Relaxed structures: amorphous Ti71Ge18Nb11 oxide

A learned potential made each cell by melting and quenching, and DFT then relaxed it at 0 K.

A cell of the glass, with its volume free (Ge6Nb4O68Ti23), relaxed in r2SCAN+rVV10:
101
Lattice="10.8322 0 0 0 10.8322 0 0 0 10.8322" pbc="T T T"
Ge 1.45 1.171 0.01
O 8.323 5.746 0.044
O 0.637 10.436 0.001
Ti 6.466 2.498 0.227
O 0.222 2.388 0.345
O 5.023 1.485 0.627
O 7.741 1.258 1.23
O 3.112 6.557 1.227
Nb 8.219 10.04 1.178
O 8.8 8.153 1.331
Nb 10.758 3.931 1.399
O 5.994 6.461 1.381
Ti 1.545 7.423 1.422
O 2.376 1.249 1.456
O 10.5 6.164 1.715
O 2.185 9.082 1.677
O 6.792 3.575 1.75
O 6.548 9.687 1.822
Ge 3.994 1.328 2.055
Ge 4.503 6.766 2.3
O 9.686 10.52 2.309
O 9.324 3.411 2.425
O 1.274 4.065 2.548
Ge 9.185 7.013 2.602
Ti 7.793 2.157 2.852
O 4.053 10.621 2.962
Ti 6.557 4.827 3.091
O 4.261 2.559 3.231
O 7.914 6.001 3.212
O 4.463 8.218 3.277
O 4.869 5.447 3.392
O 1.762 7.395 3.37
Ti 2.773 9.26 3.385
O 6.336 0.973 3.55
O 0.523 1.782 3.468
Ti 5.968 10.027 3.668
Ti 10.434 0.345 3.81
O 9.959 7.782 3.985
O 1.337 10.213 4.131
O 8.797 1.425 4.211
O 7.069 3.408 4.198
Ti 0.64 3.433 4.383
O 7.565 9.218 4.364
O 10.745 5.165 4.61
Ti 0.697 6.74 4.717
Ti 5.07 2.321 4.927
O 2.158 3.619 5.159
O 5.203 10.064 5.326
O 4.773 4.011 5.459
Ti 8.81 8.686 5.534
O 10.16 10.214 5.504
Ti 8.295 2.621 5.732
O 2.776 9.028 5.744
O 10.34 2.653 5.755
O 2.346 6.15 5.869
O 3.815 1.601 5.974
O 8.411 7.004 6.148
Ti 1.132 9.939 6.073
O 6.54 1.924 6.191
Ge 3.279 4.596 6.188
O 0.437 7.865 6.16
O 8.265 4.274 6.378
O 1.367 0.78 6.781
Ti 4.401 9.39 6.775
O 8.412 9.428 7.184
O 8.631 1.687 7.321
Ge 8.328 5.718 7.308
Ti 1.939 7.367 7.347
O 5.987 8.428 7.338
Ti 10.55 1.739 7.389
O 4.411 5.377 7.484
Ti 3.278 1.521 7.749
O 2.751 3.624 7.669
O 3.639 7.858 7.829
O 3.896 10.659 7.911
Ti 6.725 1.588 8.07
O 1.182 9.062 8.103
Ti 5.274 6.918 8.202
O 6.869 5.758 8.277
O 0.165 3.09 8.415
O 9.667 5.613 8.447
O 1.526 6.012 8.429
O 10.326 0.21 8.506
O 4.933 2.417 8.458
Ti 7.397 9.172 8.618
O 6.47 10.737 8.574
Ti 1.422 4.274 9.042
Ti 4.365 4.252 9.102
O 9.357 8.036 9.171
O 2.251 1.493 9.344
Nb 10.678 9.518 9.389
O 7.455 2.291 9.565
O 6.547 7.791 9.707
O 4.683 6.14 9.773
O 2.896 4.081 10.129
Nb 9.883 6.455 10.155
O 8.49 10.03 10.179
O 5.836 4.165 10.332
O 0.302 4.938 10.493
Ti 6.484 6.061 10.506
O 0.547 7.741 10.655

A cell of the glass, with its volume free (Ge6Nb4O70Ti24), relaxed in r2SCAN+rVV10:
104
Lattice="10.8709 0 0 0 10.8709 0 0 0 10.8709" pbc="T T T"
Ti 3.393 6.114 0.025
Ti 5.414 0.89 0.089
O 10.372 7.401 0.092
Ti 1.16 8.313 0.09
O 5.549 9.709 0.062
Ti 8.858 1.824 0.399
Ti 3.92 9.202 0.658
O 6.314 4.234 0.869
Ti 1.496 3.318 0.995
O 8.345 5.744 1.047
O 2.673 4.772 1.146
O 3.727 0.158 1.182
O 10.836 4.178 1.22
Ti 8.878 7.549 1.184
O 2.584 7.74 1.224
O 0.88 1.579 1.279
O 6.849 7.62 1.289
O 0.588 9.497 1.348
O 9.279 0.438 1.611
O 8.566 2.978 1.89
O 4.528 6.051 1.919
O 5.345 1.814 1.969
O 6.931 10.502 1.986
Ti 6.501 5.872 2.204
Nb 0.478 0.207 2.403
Ti 9.448 4.663 2.412
O 2.882 2.818 2.493
Ti 6.666 3.022 2.451
O 4.584 8.79 2.487
Ge 3.683 1.198 2.698
O 9.823 6.697 2.698
O 8.777 8.903 2.705
Ti 6.439 8.973 2.692
Ti 3.574 4.601 2.96
O 7.604 4.7 3.188
O 2.031 6.059 3.217
Ti 8.343 0.108 3.271
O 2.122 0.352 3.254
O 5.257 4.025 3.318
Ti 3.394 7.425 3.273
O 6.557 7.064 3.627
O 10.167 0.941 3.749
O 7.316 1.612 3.728
O 10.553 4.461 3.863
Ge 9.834 7.981 3.941
O 4.492 0.868 4.257
O 0.073 9.435 4.257
O 6.85 9.894 4.308
O 4.238 6.338 4.429
O 2.733 8.58 4.496
Ge 1.019 5.376 4.572
O 2.558 4.28 4.815
O 0.376 7.135 4.87
Ti 6.079 0.984 5.064
O 8.681 7.969 5.244
Ti 5.981 6.485 5.378
O 8.775 10.743 5.391
Ge 1.302 8.627 5.464
O 0.339 2.311 5.624
Nb 10.541 0.507 5.751
O 6.043 2.575 5.875
O 7.437 5.544 5.875
Ti 7.63 9.175 6.059
O 6.122 8.079 6.163
O 0.38 5.134 6.284
O 1.109 10.185 6.397
O 8.7 3.349 6.49
Ti 3.536 4.284 6.469
O 5.167 5.015 6.454
Ge 10.407 3.593 6.553
O 6.349 10.778 6.587
Ti 6.966 3.961 6.684
O 1.503 7.895 7.158
O 2.636 5.448 7.429
O 10.192 0.934 7.51
O 3.568 9.613 7.487
O 8.744 9.074 7.634
O 3.531 2.905 7.691
Ti 5.24 10.165 7.911
Ti 1.157 6.325 8.03
O 0.101 3.479 8.207
Ti 1.996 9.831 8.309
O 10.164 6.584 8.37
O 6.652 3.881 8.514
O 1.842 0.683 8.597
O 6.235 8.82 8.591
Ti 0.373 1.795 8.862
Nb 9.552 8.217 9.033
O 5.127 0.537 9.13
O 0.292 9.157 9.251
Ge 3.504 3.233 9.406
O 7.227 6.411 9.59
O 4.02 4.909 9.714
O 1.842 6.657 9.773
O 1.825 3.014 10.035
O 10.165 1.258 10.126
Nb 7.31 4.571 10.127
Ti 6.401 8.008 10.149
O 2.608 9.35 10.12
O 8.818 3.614 10.223
O 4.639 7.463 10.545
O 8.3 8.656 10.461
O 4.441 2.402 10.576
O 7.161 1.483 10.832

A cell of the glass, with its volume free (Ge6Nb4O70Ti24), relaxed in r2SCAN+rVV10:
104
Lattice="10.7611 0 0 0 10.7611 0 0 0 10.7611" pbc="T T T"
O 4.639 3.198 0.008
O 8.337 1.594 0.106
O 9.276 4.111 0.169
Ti 6.02 4.49 0.204
O 9.286 7.301 0.434
Ti 9.618 0.48 0.517
Ge 3.792 1.735 0.681
O 1.075 9.348 0.939
Ti 9.995 5.494 1.1
O 5.071 5.733 1.238
O 0.803 4.077 1.304
O 8.566 9.82 1.416
O 5.506 10.032 1.423
O 6.769 3.674 1.601
O 2.655 1.055 2.01
O 10.685 0.702 2.056
Ti 9.026 8.153 2.245
Ge 1.389 10.552 2.24
O 4.754 2.007 2.255
O 0.476 6.288 2.384
O 7.461 1.259 2.532
O 8.668 6.236 2.485
O 2.932 7.2 2.465
Nb 6.917 10.194 2.575
Ti 4.077 5.87 2.705
O 3.111 4.197 2.822
Ti 1.054 4.403 3.106
O 7.512 8.469 3.191
Nb 6.456 2.692 3.259
O 10.431 8.61 3.311
O 9.969 4.179 3.407
O 2.297 9.495 3.353
Ti 3.244 2.427 3.469
Ti 1.392 7.487 3.458
O 1.313 2.644 3.649
O 7.085 4.374 3.989
Ti 8.64 5.189 4.02
O 5.997 10.547 4.204
O 4.94 6.278 4.277
O 1.787 5.817 4.432
O 4.859 2.828 4.483
O 9.035 10.74 4.71
O 7.3 2.062 4.949
O 0.956 0.11 4.976
O 2.856 1.879 5.283
O 1.212 8.264 5.291
O 4.126 8.942 5.333
Ge 2.401 9.613 5.269
Ti 10.224 9.509 5.358
Ti 0.887 1.999 5.542
O 9.079 8.095 5.714
O 9.069 5.555 5.801
Ti 8.428 1.201 5.937
O 9.819 2.528 5.856
O 0.969 3.904 5.948
Ti 4.994 7.061 5.883
Ti 5.682 10.03 5.879
O 6.453 8.289 6.063
Ge 4.299 2.525 6.277
Ti 2.237 5.414 6.264
O 4.715 0.699 6.528
O 3.511 4.18 6.468
O 3.435 6.763 6.72
Ti 10.076 4.289 6.834
Ti 8.002 7.274 6.83
O 7.269 10.69 6.825
O 6.464 6.019 6.867
O 5.847 3.122 6.962
O 2.479 10.137 6.952
O 10.175 10.124 7.107
O 0.65 5.881 7.283
O 1.007 1.588 7.352
O 8.333 3.908 7.672
Ti 6.506 4.401 7.933
O 3.597 2.145 8.034
Ti 3.534 0.199 8.133
O 8.94 1.349 8.106
O 7.735 8.462 8.314
O 9.215 6.636 8.425
O 4.737 9.604 8.363
Ti 0.163 0.492 8.459
Ti 8.067 10.333 8.528
O 10.481 3.783 8.63
Ge 0.184 6.583 8.818
O 4.972 4.85 8.994
O 1.021 8.084 9.019
O 2.119 4.534 9.088
Ti 3.631 3.619 9.163
O 1.813 10.594 9.302
Nb 8.796 2.889 9.43
O 6.942 3.293 9.563
O 6.777 10.593 9.648
O 9.667 10.187 9.706
Ti 7.946 7.274 9.899
O 10.68 1.802 10.037
O 7.184 5.713 9.955
Ti 0.906 3.617 10.213
Ge 1.89 9.044 10.18
O 4.18 0.492 10.264
O 0.383 5.733 10.336
Nb 5.227 9.468 10.274
O 2.41 2.534 10.502
O 3.527 8.552 10.512
O 6.466 8.126 10.624

A cell of the glass, with its volume free (Ge6Nb4O70Ti24), relaxed in r2SCAN+rVV10:
104
Lattice="10.8915 0 0 0 10.8915 0 0 0 10.8915" pbc="T T T"
O 3.924 3.601 0.18
O 2.02 8.231 0.214
O 8.779 0.152 0.345
Ti 5.698 3.013 0.32
Ge 9.801 9.645 0.409
O 6.192 7.002 0.603
O 10.078 3.383 0.814
Ti 7.314 5.681 0.773
O 0.388 10.442 0.902
O 3.093 0.111 1.083
O 7.233 2.175 1.093
O 1.471 4.567 1.128
Ti 1.77 6.398 1.184
Ge 1.934 9.736 1.159
Ti 4.89 10.623 1.442
O 4.523 8.791 1.529
O 0.146 6.852 1.672
O 9.1 8.694 1.696
Ti 8.182 0.978 1.847
O 6.213 4.379 1.84
O 4.829 1.722 1.876
O 1.782 2.193 2.188
O 6.78 10.503 2.196
Nb 0.259 3.359 2.411
O 8.131 6.159 2.394
O 3.134 6.592 2.472
Ge 9.527 7.18 2.49
O 9.882 1.72 2.56
Ge 3.387 2.117 2.812
O 2.116 9.136 2.835
O 3.853 3.837 3.142
O 10.022 4.616 3.252
Ge 5.593 4.144 3.425
Nb 3.759 8.481 3.473
O 4.608 10.324 3.468
O 1.532 4.566 3.808
O 5.78 8.111 3.81
O 8.043 0.848 3.903
Ti 3.032 5.464 4.051
Nb 6.67 9.974 4.055
O 10.024 7.172 4.204
O 8.314 9.13 4.202
Ti 10.019 1.092 4.348
O 5.167 5.624 4.279
O 10.684 10.334 4.332
O 3.278 1.491 4.462
O 0.408 2.446 4.462
O 6.038 2.889 4.502
Ti 9.362 5.003 4.922
O 2.91 7.194 4.869
O 8.511 3.443 5.005
Ti 9.936 8.854 5.118
O 6.077 0.325 5.398
Ti 7.381 2.021 5.41
Nb 6.274 6.955 5.406
O 3.835 9.238 5.4
O 7.868 6.055 5.452
Ti 4.035 0.323 5.633
Ti 1.245 3.602 5.688
O 2.98 4.571 5.837
O 9.227 1.172 6.041
O 10.772 4.701 6.074
O 0.697 8.46 6.098
O 6.717 8.693 6.061
Ti 2.427 8.471 6.494
O 2.352 10.567 6.617
O 5.234 6.577 6.825
O 9.242 9.213 6.814
O 1.425 2.38 7.02
O 4.286 1.373 7.101
O 7.271 2.169 7.232
Ti 3.894 5.211 7.309
O 5.446 4.192 7.592
O 2.811 6.885 7.619
Ti 6.955 9.332 7.812
Ti 1.73 0.811 7.923
Ti 9.112 0.951 7.874
O 5.273 9.993 7.918
O 10.245 7.019 7.981
O 8.144 4.795 8.084
Ti 10.609 8.764 8.062
O 10.868 0.183 8.165
Ti 6.815 3.549 8.448
O 1.658 8.83 8.449
O 7.851 10.767 8.472
O 3.025 4.328 8.573
Ti 4.756 0.647 8.763
Ti 9.407 5.726 8.952
O 9.152 2.313 9.058
O 3.035 0.484 9.212
O 6.936 8.237 9.215
O 10.806 4.617 9.317
Ge 2.539 7.559 9.355
O 5.729 2.095 9.566
O 4.231 7.878 9.593
O 9.978 8.898 9.756
O 1.38 2.478 9.933
Ti 10.532 2.997 10.023
O 2.174 6.038 10.228
Ti 2.409 4.02 10.261
O 6.678 4.303 10.308
Ti 5.606 8.433 10.52
O 8.725 6.113 10.576
O 5.483 10.365 10.598

A cell of the glass, with its volume free (Ge6Nb2O65Ti24), relaxed in r2SCAN+rVV10:
97
Lattice="10.4501 0 0 0 10.4501 0 0 0 10.4501" pbc="T T T"
O 6.207 9.086 0
O 3.477 9.42 0
O 0.95 3.004 0.127
Ti 0.286 8.418 0.113
O 4.093 3.99 0.156
O 9.103 1.676 0.284
O 4.731 6.835 0.4
Ti 7.514 7.999 0.618
Ti 8.104 4.615 0.663
O 9.128 8.817 0.75
O 2.047 5.623 0.817
Ti 0.377 1.249 0.877
O 5.006 1.487 0.852
Ge 3.492 2.381 0.896
O 7.061 3.232 1.041
O 7.403 6.187 1.039
Ti 4.703 8.722 1.127
Nb 3.921 5.473 1.301
O 9.745 4.687 1.532
O 2.255 1.293 1.754
O 0.906 7.947 1.77
Ge 6.369 1.868 1.885
O 7.213 0.425 2.437
O 3.341 3.566 2.396
O 6.522 8.18 2.43
O 10.38 0.641 2.478
O 3.518 7.628 2.45
O 4.612 9.969 2.492
O 5.111 5.547 2.914
O 0.879 3.062 3.215
Ti 9.719 3.823 3.185
O 5.642 2.611 3.325
Nb 1.897 7.705 3.3
O 8.596 2.495 3.371
Ti 1.58 0.869 3.51
O 2.045 5.729 3.627
O 7.316 4.988 3.686
Ti 5.901 9.911 3.721
Ti 6.575 6.869 3.784
O 1.903 9.545 3.816
Ti 2.393 3.94 3.928
O 8.985 9.443 4.085
Ti 8.665 0.798 4.163
Ti 5.665 4.129 4.214
O 9.684 4.918 4.605
O 2.702 1.879 4.669
O 8.216 6.977 4.704
O 6.857 0.713 4.809
O 5.787 8.364 4.815
O 0.205 1.129 4.869
O 0.46 7.324 4.951
O 4.442 0.021 5.136
O 3.939 4.295 5.129
Ge 9.363 8.291 5.342
O 5.959 5.89 5.453
O 7.019 3.479 5.632
Ti 7.941 5.025 5.638
O 1.496 4.057 5.733
Ti 0.384 5.492 6.01
O 3.081 8.289 6.022
O 8.675 1.117 6.169
Ti 3.479 1.358 6.314
Ti 4.678 9.141 6.348
O 0.181 9.344 6.403
O 5.038 2.164 6.489
Ti 10.442 0.733 6.607
Ti 6.77 1.607 6.606
Ge 3.13 4.634 6.728
O 8.22 8.456 6.711
O 2.113 6.122 6.795
O 9.39 4.77 6.934
Ti 1.528 7.979 6.966
Ge 5.71 6.243 7.194
O 6.277 10.316 7.23
O 10.312 6.943 7.317
O 1.72 0.995 7.398
O 2.969 3.041 7.484
O 7.345 5.686 7.48
O 5.578 7.917 7.627
O 3.796 10.279 7.657
O 4.444 5.249 7.779
Ti 7.338 9.059 8.092
O 10.175 2.027 8.196
O 7.316 2.241 8.285
Ti 9.021 6.151 8.408
O 1.683 8.582 8.648
Ti 1.502 2.673 8.67
O 1.213 4.502 8.683
O 8.607 10.236 8.729
Ge 8.682 1.52 9.059
Ti 2.639 10.243 9.121
O 7.915 7.503 9.206
O 9 4.637 9.524
O 2.829 1.639 9.715
O 10.382 6.714 9.892
O 0.825 10.275 10.218
Ti 0.646 4.92 10.389

A cell of the glass, with its volume free (Ge6Nb4O68Ti23), relaxed in r2SCAN+rVV10:
101
Lattice="10.7847 0 0 0 10.7847 0 0 0 10.7847" pbc="T T T"
O 3.025 10.585 0.015
O 5.101 8.208 0.082
O 2.68 4.819 0.216
O 7.329 5.811 0.229
Ti 8.167 10.22 0.233
Ti 6.297 4.322 0.299
O 8.844 1.208 0.466
O 6.106 0.303 0.617
O 4.115 1.857 0.728
Nb 10.27 2.352 0.673
O 1.691 7.252 0.837
O 0.491 0.57 1.039
O 7.669 8.403 0.988
O 9.699 6.509 1.339
Ti 6.09 7.291 1.31
Ti 2.475 0.775 1.46
O 1.544 2.551 1.541
O 5.294 5.559 1.532
Ge 2.342 4.102 1.749
O 6.275 3.168 1.932
Ti 5.645 1.371 2.037
O 9.712 3.401 2.145
O 10.671 8.603 2.186
Ti 0.941 6.926 2.444
O 8.759 10.059 2.357
Nb 8.814 7.99 2.534
O 1.282 5.142 2.646
Ti 0.015 10.442 2.58
O 5.441 8.244 2.724
O 3.717 3.692 2.755
O 3.991 0.809 2.882
O 7.39 6.707 2.946
O 1.842 10.404 2.884
Ti 5.245 4.508 3.113
O 6.614 0.635 3.404
O 9.865 1.119 3.478
O 2.13 7.662 3.613
O 10.202 6.849 3.926
Ti 8.298 0.167 4.048
Ti 9.416 3.08 3.952
O 4.895 6.094 4.079
Ti 6.135 7.548 4.247
O 8.202 8.687 4.335
O 2.032 1.848 4.531
O 10.777 9.653 4.483
Ge 3.452 0.83 4.584
O 8.673 4.604 4.594
O 5.83 3.77 4.737
Ti 1.746 9.012 4.714
O 0.152 3.713 4.816
O 8.05 2.033 4.854
O 3.01 4.473 5.168
Ti 10.045 5.647 5.269
O 5.455 8.903 5.338
O 3.041 10.109 5.349
Ge 1.769 3.312 5.451
O 4.692 1.524 5.561
Ti 6.352 2.273 5.665
Ti 9.717 8.8 5.796
O 8.88 10.543 5.785
Ti 4.421 5.372 5.897
O 6.434 6.36 5.981
O 0.92 8.232 6.199
O 0.803 5.616 6.34
O 3.464 6.854 6.443
O 9.174 6.961 6.379
O 6.636 0.387 6.813
Ge 5.886 9.574 6.868
O 1.597 2.844 7.131
O 7.422 8.732 7.237
O 6.693 2.917 7.341
O 4.591 4.338 7.331
Ti 1.846 6.834 7.261
Nb 7.44 6.68 7.514
O 9.857 9.488 7.646
O 9.854 4 7.706
Ti 8.325 10.763 7.67
O 8.924 1.573 8.148
O 7.706 5.018 8.288
O 4.818 9.563 8.314
O 2.085 5.239 8.398
Nb 0.723 3.881 8.461
Ti 8.273 3.237 8.647
Ge 5.313 3.304 8.579
O 5.913 6.978 8.556
O 4.451 1.763 8.802
O 0.803 7.553 8.824
O 3.12 7.355 9.068
Ti 10.104 8.469 9.145
Ge 4.688 8.008 9.203
O 8.888 7.118 9.254
O 7.602 10.269 9.334
O 0.534 2.608 9.841
O 6.75 2.872 9.792
O 4.982 4.503 9.89
O 0.197 5.33 10.017
Ti 1.926 6.26 10.142
Ti 4.558 0.658 10.23
O 9.017 3.763 10.401
Ti 9.212 5.726 10.577
O 9.8 9.514 10.588
